Relaxed crystal structures

Zr5Pb3Sn (P63/mcm), relaxed in r2SCAN:
{"group": "P6_3/mcm", "cell": {"a": 8.919, "c": 6.026}, "sites": [["Zr", "4d", "1/3", "2/3", 0], ["Zr", "6g", 0.2775, 0, 0.25], ["Pb", "6g", 0.6133, 0, 0.25], ["Sn", "2b", 0, 0, 0]]}

Zr4Ir4Sn3 (P-43m), relaxed in r2SCAN:
{"group": "P-43m", "cell": {"a": 6.307}, "sites": [["Zr", "3d", 0.5, 0, 0], ["Zr", "1b", 0.5, 0.5, 0.5], ["Sn", "3c", 0, 0.5, 0.5], ["Ir", "4e", 0.2512, 0.2512, 0.2512]]}

ZrPdSn (P63mc), relaxed in r2SCAN:
{"group": "P6_3mc", "cell": {"a": 4.5, "c": 6.937}, "sites": [["Zr", "2a", 0, 0, 0.265], ["Sn", "2b", "1/3", "2/3", 0.003], ["Pd", "2b", "1/3", "2/3", 0.6099]]}

Zr2WSn (F-43m), relaxed in r2SCAN:
{"group": "F-43m", "cell": {"a": 6.807}, "sites": [["Zr", "4a", 0, 0, 0], ["Sn", "4b", 0.5, 0.5, 0.5], ["W", "4c", 0.25, 0.25, 0.25], ["Zr", "4d", 0.75, 0.75, 0.75]]}

Zr4Pd3Sn4 (P-43m), relaxed in r2SCAN:
{"group": "P-43m", "cell": {"a": 6.262}, "sites": [["Zr", "4e", 0.2342, 0.2342, 0.2342], ["Sn", "4e", 0.7502, 0.7502, 0.7502], ["Pd", "3c", 0, 0.5, 0.5]]}
